Relaxed structures: amorphous Si70B16Al14 oxynitride with 61% N

A learned potential made each cell by melting and quenching, and DFT then relaxed it at 0 K.

A cell of the glass, with its volume free (Al6B7N37O24Si30), relaxed in r2SCAN+rVV10:
104
Lattice="10.6656 0 0 0 10.6656 0 0 0 10.6656" pbc="T T T"
Al 8.532 1.54 0.036
O 1.777 5.616 0.525
O 8.136 5.408 0.604
O 8.074 3.126 0.736
B 7.322 4.335 0.696
Al 9.571 4.362 0.722
N 5.884 4.479 0.741
Si 1.36 7.183 0.858
Si 4.195 8.574 0.892
O 4.963 7.136 1.111
N 8.052 0.155 1.284
N 2.563 8.394 1.263
Si 6.899 9.587 1.284
B 4.982 3.54 1.411
N 3.553 3.829 1.43
Si 4.52 0.851 1.46
N 0.168 10.047 1.457
Si 2.003 10.074 1.453
N 5.214 9.89 1.642
N 2.986 0.67 2.12
N 5.43 2.245 2.053
Si 9.418 0.161 2.24
N 10.191 4.418 2.437
N 0.382 7.241 2.395
O 9.747 1.671 2.553
O 7.234 8.503 2.678
Si 2.57 3.735 2.81
Si 0.242 8.909 2.883
B 6.412 2.149 3.007
O 1.343 2.573 3.033
O 1.938 5.174 3.111
Si 0.384 5.699 3.209
Si 10.37 2.941 3.267
N 1.699 9.636 3.454
N 9.504 9.731 3.516
Al 2.058 0.895 3.725
N 7.333 1.999 3.877
Al 5.831 7.999 3.938
O 3.448 3.24 4.036
N 3.987 7.755 3.986
Si 8.278 8.789 4.129
N 5.785 6.218 4.459
B 4.349 6.47 4.581
Si 2.702 8.693 4.577
N 9.835 2.927 4.868
N 0.027 5.721 4.901
O 9.244 7.723 4.881
N 6.917 9.054 5.093
Si 8.079 2.733 5.156
O 3.485 5.62 5.276
O 1.728 1.072 5.362
Si 3.76 4.026 5.434
N 8.002 4.488 5.367
Si 6.419 5.052 5.525
N 5.441 3.668 5.566
Si 9.714 4.502 5.574
N 1.475 8.048 5.621
Si 10.64 7.265 5.716
O 5.062 0.92 6.046
N 3.324 9.439 6.038
O 7.58 2.041 6.562
Si 4.956 2.463 6.663
N 3.299 3.017 6.714
B 2.188 8.778 6.709
Si 7.164 9.206 6.759
Al 2.003 1.729 6.901
Si 4.421 10.38 6.926
O 10.115 4.37 7.132
O 6.139 5.595 7.059
O 8.431 10.08 7.212
N 10.216 7.412 7.336
O 7.666 7.701 7.414
N 5.73 9.419 7.691
B 8.962 7.046 7.757
O 0.721 1.97 8.033
N 1.914 8.873 8.083
N 3.389 0.555 8.154
Si 7.232 2.169 8.168
Si 6.925 6.327 8.196
N 5.475 2.387 8.306
Si 9.33 4.453 8.542
N 8.541 5.969 8.546
B 8.795 10.542 8.509
O 7.946 3.564 8.633
Al 0.276 8.38 8.728
N 7.985 0.952 9.055
Si 2.814 9.84 9.145
Si 3.963 1.942 9.184
N 9.903 9.881 9.179
Si 5.694 8.661 9.275
N 5.949 6.914 9.382
Si 0.707 2.644 9.508
N 2.487 3.02 9.719
N 10.431 4.103 9.769
O 3.944 5.37 9.896
N 4.17 9.027 9.885
O 0.458 7.626 10.291
O 6.844 9.063 10.398
N 1.862 10.454 10.376
Si 0.174 10.654 10.367
O 4.523 1.266 10.545
N 10.425 1.612 10.556
Si 2.829 4.463 10.638
Si 5.253 5.972 10.647

A cell of the glass, with its volume free (Al6B7N37O24Si30), relaxed in r2SCAN+rVV10:
104
Lattice="10.6822 0 0 0 10.6822 0 0 0 10.6822" pbc="T T T"
N 6.622 6.573 0.15
O 2.822 1.573 0.309
O 10.298 0.161 0.435
Si 3.562 8.969 0.419
N 4.852 10.133 0.413
N 7.311 0.912 0.461
N 6.406 4.005 0.485
B 0.789 9.959 0.512
N 1.286 6.616 0.838
N 2.06 9.84 1.179
Si 10.293 6.235 1.347
N 3.918 7.574 1.335
O 3.718 3.822 1.435
Al 8.823 0.691 1.576
O 9.355 2.31 1.649
Si 2.785 2.511 1.61
O 1.279 3.032 1.617
Al 5.69 6.994 1.705
Si 5.309 4.063 1.809
Si 2.562 6.77 1.919
O 9.505 7.417 2.148
Si 10.535 3.155 2.299
N 10.107 4.854 2.375
O 5.32 5.499 2.524
N 5.678 2.754 2.831
N 6.829 7.876 2.838
N 9.139 10.004 2.837
Si 2.36 10.643 2.779
N 3.255 1.424 2.855
Si 8.516 8.366 3.027
O 0.755 0.338 3.112
B 10.513 9.978 3.294
N 2.212 6.669 3.531
B 6.66 3.188 3.797
O 0.388 8.804 3.77
N 3.069 9.416 3.802
N 7.763 4.115 3.945
Si 9.418 4.462 3.934
Si 4.491 2.051 4.007
N 10.402 2.949 4.008
Si 1.858 8.231 4.21
Si 6.752 7.442 4.502
N 8.383 7.874 4.699
N 5.161 0.528 4.773
O 3.462 2.996 4.922
N 6.051 2.881 5.113
O 5.22 7.803 5.056
Si 3.917 10.096 5.21
O 9.777 5.34 5.283
Al 2.246 6.036 5.306
Si 10.589 2.031 5.43
O 2.624 0.259 5.647
Al 6.98 4.394 5.574
N 1.813 7.726 5.825
N 10.279 0.334 5.87
Si 6.237 1.384 5.861
B 8.688 8.499 5.933
N 3.888 5.464 5.986
N 6.716 6.097 6.022
Si 3.1 3.909 6.244
N 1.497 4.589 6.181
Si 5.016 6.636 6.286
N 7.882 1.322 6.424
O 1.298 1.978 6.372
Si 1.245 0.335 6.475
N 9.742 2.995 6.519
Si 10.532 4.529 6.541
O 9.939 8.459 6.5
N 7.723 9.38 6.57
B 8.449 2.594 6.723
O 4.253 9.5 6.828
Si 8.85 10.654 6.87
Si 0.763 8.212 7.046
O 7.578 3.676 7.101
O 5.468 1.374 7.249
Al 6.063 9.131 7.475
O 3.615 3.199 7.632
N 1.438 9.739 7.584
Si 6.901 6.444 7.849
N 5.5 7.396 7.766
O 9.888 5.003 7.965
Si 4.372 1.912 8.249
Si 3.045 9.694 8.211
N 0.59 7.157 8.362
B 7.342 3.827 8.466
N 8.28 7.18 8.505
O 9.366 10.543 8.497
N 3.441 0.553 8.748
Si 9.816 6.395 8.774
N 6.723 5.015 8.865
O 6.296 10.038 8.906
O 7.709 2.773 9.225
N 3.002 8.576 9.522
N 5.154 2.026 9.795
Al 1.462 7.575 9.877
Si 9.498 9.849 9.936
Si 4.083 0.821 10.332
B 6.56 5.201 10.328
Si 8.03 7.331 10.266
O 0.306 8.996 10.259
Si 6.684 2.405 10.467
N 9.505 6.386 10.485
Si 6.594 10.176 10.468
N 8.091 9.069 10.621

A cell of the glass, with its volume free (Al6B6N36O22Si29), relaxed in r2SCAN+rVV10:
99
Lattice="10.2835 0 0 0 10.2835 0 0 0 10.2835" pbc="T T T"
Si 2.508 0.076 0.188
O 6.098 5.429 0.218
Al 6.925 3.853 0.314
Si 6.818 7.069 0.292
O 3.919 3.944 0.406
N 3.723 6.526 0.516
N 8.987 1.652 0.55
N 6.114 2.27 0.556
B 10.121 0.733 0.716
N 1.131 7.472 0.806
N 8.411 6.747 0.856
O 1.588 2.794 1.165
N 6.017 7.792 1.61
N 7.905 4.097 1.748
N 3.111 0.395 1.862
Si 4.446 7.105 1.967
Si 8.569 2.577 2.118
N 0.077 0.609 2.184
Al 5.877 1.57 2.218
Si 8.39 5.631 2.208
B 3.927 9.636 2.322
Si 1.658 7.712 2.441
Si 0.9 2.078 2.527
N 3.371 8.335 2.476
O 5.375 10.044 2.539
O 8.151 9.206 2.717
B 3.28 1.536 2.791
O 9.906 5.542 2.76
Si 6.569 8.863 2.848
N 9.943 3.081 3.041
N 7.506 1.663 3.109
N 4.462 2.195 3.16
O 4.929 6.098 3.17
O 2.045 6.319 3.189
O 0.46 8.473 3.222
Si 9.669 9.719 3.23
B 10.276 4.425 3.449
O 7.531 6.167 3.505
N 2.149 1.937 3.597
Si 6.119 6.551 4.201
N 6.068 8.268 4.416
Si 4.426 3.241 4.524
O 3.475 4.579 4.456
Si 2.154 5.515 4.586
N 6.148 3.393 4.731
N 0.696 4.58 4.704
Si 7.269 1.982 4.76
N 9.491 10.203 4.857
Si 2.405 1.61 5.224
O 2.837 0.026 5.266
N 6.901 0.465 5.716
O 5.998 5.779 5.671
N 8.735 2.539 5.836
B 6.298 4.314 5.805
O 2.247 6.542 5.834
N 3.671 2.542 5.932
Si 0.062 3.58 5.939
Si 9.942 1.134 5.976
N 0.977 2.11 5.991
Si 6.071 9.13 5.977
Si 8.373 9.839 6.194
O 10.075 7.138 6.67
N 7.597 8.441 6.722
Si 3.064 9.75 6.807
Si 1.411 7.296 7.03
N 4.678 9.068 7
N 6.577 3.987 7.082
N 9.436 0.285 7.342
N 1.675 8.925 7.283
N 0.043 4.363 7.435
Al 7.621 2.631 7.473
Si 3.497 2.375 7.643
O 2.87 0.862 7.668
Al 6.277 5.672 7.673
Si 8.766 7.468 7.652
N 8.021 6.022 8.144
O 5 2.22 8.305
O 4.688 5.433 8.399
N 2.01 6.483 8.487
Al 0.312 9.631 8.476
N 2.38 3.473 8.649
Si 9.113 4.802 8.618
Si 1.295 4.875 8.567
O 7.42 1.335 8.756
Al 4.876 8.847 8.89
N 9.575 8.14 9.028
N 8.202 3.451 9.151
O 6.145 7.603 9.191
Si 5.813 1.396 9.462
B 8.313 2.086 9.663
N 0.025 5.324 9.727
N 3.167 8.942 9.729
O 5.57 10.159 9.725
O 3.288 1.463 10.005
Si 4.474 5.287 9.97
Si 2.456 7.399 9.951
N 0.817 0.225 10.069
Si 2.705 2.94 10.269
Si 9.941 6.98 10.266

A cell of the glass, with its volume free (Al6B7N37O24Si30), relaxed in r2SCAN+rVV10:
104
Lattice="10.7312 0 0 0 10.7312 0 0 0 10.7312" pbc="T T T"
Si 0.17 6.338 0.266
N 8.646 10.021 0.468
Si 10.144 0.104 0.552
N 4.114 5.048 0.599
N 6.74 1.184 0.746
N 10.016 1.837 0.705
N 2.307 9.392 0.807
O 1.536 3.802 0.898
Si 2.894 7.769 0.874
Si 5.812 8.129 0.909
O 1.884 1.243 1.011
O 9.857 5.316 0.99
Si 5.295 2.029 1.141
N 1.657 6.519 1.162
Si 0.823 2.419 1.337
Si 2.521 5.035 1.323
O 6.917 6.943 1.302
Si 7.435 10.588 1.562
N 4.344 7.774 1.729
N 6.263 9.449 1.851
O 0.181 10.312 1.928
Si 1.796 10.573 1.88
O 4.236 1.197 2.028
N 5.63 3.331 2.14
Si 4.716 4.758 2.186
Si 9.266 2.125 2.316
Si 9.409 5.076 2.52
N 8.421 3.644 2.599
N 8.401 0.708 2.829
O 3.197 4.82 2.84
N 0.196 2.368 2.944
Si 7.044 6.717 2.888
Si 6.809 3.794 3.229
O 8.556 6.288 3.184
N 5.939 5.415 3.304
Al 5.009 8.904 3.281
O 2.538 10.66 3.315
N 0.035 4.974 3.477
Si 3.926 0.848 3.608
B 8.892 10.719 3.986
N 6.468 7.781 4.087
Si 0.371 3.436 4.247
O 8.469 9.426 4.186
N 5.17 10.572 4.173
N 3.807 7.788 4.446
O 3.67 2.065 4.626
O 6.731 3.18 4.684
Al 5.142 6.62 4.721
O 9.762 0.453 4.92
Si 0.602 5.741 4.891
B 2.627 7.871 5.102
N 1.537 4.315 5.178
N 1.272 7.264 5.219
Si 7.509 8.584 5.162
N 10.038 2.825 5.526
Si 5.661 0.073 5.778
B 10.052 1.355 5.899
O 10.017 5.568 5.886
O 8.279 7.576 6.163
O 6.621 9.504 6.18
Si 6.584 3.042 6.292
O 5.504 6.005 6.272
B 0.978 8.126 6.347
O 2.329 8.847 6.253
N 6.769 1.314 6.447
Al 3.745 2.083 6.429
B 2.245 4.106 6.381
Si 9.512 4.136 6.513
N 4.232 0.312 6.703
O 2.985 5.237 6.758
N 7.817 4.122 6.896
N 5.057 3.438 6.956
N 2.283 2.876 7.115
Si 4.543 5.054 7.122
N 10.524 0.968 7.189
N 10.692 8.42 7.275
Si 3.463 9.712 7.345
Al 0.64 2.511 7.614
Si 9.119 7.667 7.553
B 6.965 1.047 7.841
N 4.708 8.577 7.804
N 10.334 3.955 8.033
Al 0.366 10.18 7.975
Si 7.825 4.975 8.345
N 9.11 6.079 8.36
N 2.213 10.133 8.44
O 7.404 2.092 8.696
B 10.321 5.218 8.675
O 4.548 5.752 8.694
N 8.207 8.668 8.663
Si 6.332 9.083 8.651
N 6.392 0.053 8.761
Si 4.349 7.468 9.066
O 6.78 4.799 9.488
O 0.531 5.659 9.554
Si 6.388 1.438 9.842
N 2.863 7.776 9.826
N 0.047 9.918 9.849
Al 5.09 4.353 9.938
N 5.733 8.073 9.943
Si 1.941 9.309 9.87
Si 9.23 8.921 10.058
N 5.071 2.511 10.213
O 9.973 7.631 10.716

A cell of the glass, with its volume free (Al6B7N37O24Si30), relaxed in r2SCAN+rVV10:
104
Lattice="10.5737 0 0 0 10.5737 0 0 0 10.5737" pbc="T T T"
N 9.406 2.065 0.147
N 1.944 6.131 0.08
N 0.436 10.557 0.128
Si 0.945 8.904 0.244
B 9.714 0.514 0.387
N 10.286 7.679 0.572
Si 3.452 5.686 0.724
N 6.071 0.272 0.811
N 1.422 2.348 0.989
O 10.355 4.742 1.012
N 8.76 10.181 1.01
Si 10.418 3.107 1.138
Si 0.57 6.191 1.121
N 5.174 2.78 1.338
N 7.379 7.461 1.253
Al 5.325 8.107 1.251
Si 8.961 8.402 1.432
B 7.297 6.159 1.525
O 2.019 8.876 1.514
O 3.061 4.427 1.635
Si 4.795 1.114 1.685
O 4.253 6.755 1.668
Si 7.457 0.372 1.807
O 3.295 0.483 1.87
N 7.113 4.953 2.166
Si 6.54 3.24 2.322
N 7.691 1.994 2.462
Si 2.974 9.589 2.59
O 0.973 6.372 2.67
Si 1.397 2.284 2.78
N 10.287 2.752 2.833
B 3.1 4.448 2.946
N 4.585 8.923 2.86
N 9.486 8.333 3.063
N 7.238 9.928 3.179
O 5.222 0.977 3.28
O 1.514 0.943 3.665
Si 8.984 1.984 3.663
N 2.388 3.387 3.679
O 6.043 6.828 3.777
Al 4.315 7.138 3.809
Si 5.633 10.023 3.763
O 6.072 3.713 3.949
N 3.608 5.415 3.89
Si 6.715 5.423 3.851
Al 0.019 7.137 3.906
O 2.349 9.214 4.047
Si 8.714 9.519 3.965
N 9.585 0.408 4.145
Si 2.684 4.486 4.918
Si 0.502 0.699 4.95
N 10.01 5.955 5.116
N 8.367 2.538 5.15
N 7.555 5.11 5.25
B 1.706 9.048 5.266
Si 7.022 3.468 5.445
O 1.127 7.78 5.374
O 8.357 8.852 5.401
N 5.601 9.82 5.412
O 4.046 7.594 5.502
B 8.953 5.279 5.708
N 0.479 1.975 6.119
N 1.319 10.213 6.054
Si 7.094 9.462 6.194
N 2.231 5.001 6.392
Al 0.766 6.237 6.362
Si 4.783 8.654 6.451
Al 9.506 2.795 6.613
O 7.699 0.269 6.806
N 6.122 2.779 6.777
N 9.205 4.546 6.96
Si 1.564 1.086 7.129
N 6.369 8.266 7.133
O 3.19 1.389 7.176
B 3.329 5.41 7.229
N 4.706 4.856 7.312
Si 6.882 1.397 7.612
B 5.127 3.503 7.583
O 3.805 9.275 7.552
O 8.301 2.17 8.217
N 0.472 6.231 8.18
N 3.24 6.45 8.248
Si 9.487 5.559 8.294
O 8.528 6.892 8.343
Si 7.148 7.7 8.511
N 5.736 0.552 8.577
Si 4.11 1.283 8.559
O 1.043 1.525 8.655
N 4.629 2.873 8.834
Si 4.769 5.849 8.766
O 6.157 6.567 9.082
Si 1.763 6.847 9.078
Al 3.372 9.285 9.25
N 1.751 8.516 9.397
O 7.37 9.058 9.446
O 9.132 4.461 9.469
Si 8.444 3.015 9.663
N 3.189 0.575 9.787
Si 6.02 9.948 9.855
O 6.928 3.383 10.131
Si 1.62 1.174 10.206
N 4.836 8.799 10.218
Si 5.281 3.475 10.299
N 4.612 5.033 10.254

A cell of the glass, with its volume free (Al6B7N37O24Si30), relaxed in r2SCAN+rVV10:
104
Lattice="10.7484 0 0 0 10.7484 0 0 0 10.7484" pbc="T T T"
N 6.459 3.159 0.279
O 9.551 10.508 0.329
N 7.021 9.021 0.57
Si 10.701 3.054 0.74
Si 10.444 6.103 0.793
O 8.116 5.278 0.884
N 3.98 5.282 1.017
B 5.225 5.978 0.983
N 4.538 0.006 1.179
N 10.72 4.565 1.576
O 10.519 1.766 1.733
N 9.992 7.345 1.696
Si 6.427 2.413 1.85
Al 6.099 9.899 1.897
N 7.022 0.857 2.246
O 2.466 1.855 2.237
N 6.003 6.156 2.213
Si 3.734 0.872 2.31
B 3.299 5.49 2.265
Si 7.411 5.265 2.413
O 4.893 2.184 2.75
O 7.108 3.639 2.708
N 2.436 4.504 2.894
N 3.433 6.724 2.955
Si 0.741 4.672 3.125
Si 10.528 1.727 3.323
Si 9.774 6.867 3.282
N 5.655 8.661 3.293
Si 5.044 7.04 3.366
Si 2.42 2.963 3.491
O 8.492 5.795 3.459
O 1.583 8.645 3.45
O 3.322 10.696 3.605
Si 7.439 0.871 3.895
N 0.692 3.056 3.9
N 0.427 6.093 3.93
O 0.576 0.349 4.002
N 8.984 1.689 4.108
Al 2.026 7.06 4.088
Si 1.983 9.977 4.141
B 4.899 2.128 4.257
O 9.374 8.084 4.263
B 6.036 9.371 4.442
N 7.42 10.01 4.465
N 3.575 2.524 4.708
O 5.211 6.265 4.833
N 6.046 1.488 4.851
Si 8.567 9.019 5.225
O 5.223 9.68 5.501
Si 9.298 2.523 5.554
Si 0.21 0.044 5.718
N 2.823 7.175 5.807
N 1.637 9.872 5.838
O 9.64 9.971 5.971
Si 4.182 6.125 6.104
Si 5.604 0.38 6.198
N 8.374 3.646 6.238
N 10.564 1.601 6.277
Si 3.434 2.628 6.492
O 7.874 8.275 6.5
N 3.719 4.344 6.684
N 4.272 1.167 6.831
Si 2.146 8.398 6.809
O 5.067 6.55 7.383
N 6.758 10.644 7.434
O 0.88 7.726 7.653
Si 0.365 2.099 7.797
N 2.14 2.122 7.772
Si 7.581 9.14 7.842
Si 8.704 3.559 7.883
N 3.112 9.23 7.928
Al 3.204 0.289 7.979
N 10.414 3.636 8.145
B 3.637 4.538 8.113
O 8.43 1.973 8.326
O 5.877 2.164 8.528
Si 7.106 1.097 8.591
Al 6.085 6.076 8.702
O 2.495 4.939 8.78
O 6.714 8.015 8.754
N 0.42 0.791 8.994
N 7.49 4.442 8.996
N 8.786 9.618 8.953
N 4.74 4.568 9.051
Al 0.855 4.486 9.239
B 3.467 8.588 9.157
Si 1.096 7.534 9.291
Si 5.914 3.471 9.423
Si 1.875 1.635 9.64
N 2.769 7.424 9.638
Si 10.313 10.177 9.628
N 3.187 0.63 9.85
O 0.568 8.949 9.908
N 0.287 6.119 9.959
N 4.535 9.231 9.977
O 7.126 0.581 10.117
Al 3.623 5.87 10.087
Si 5.931 8.286 10.262
N 1.269 3.017 10.427
N 5.553 6.622 10.431
Si 8.085 10.065 10.536
B 4.074 10.483 10.589
O 9.255 3.103 10.703
Si 7.942 4.014 10.659
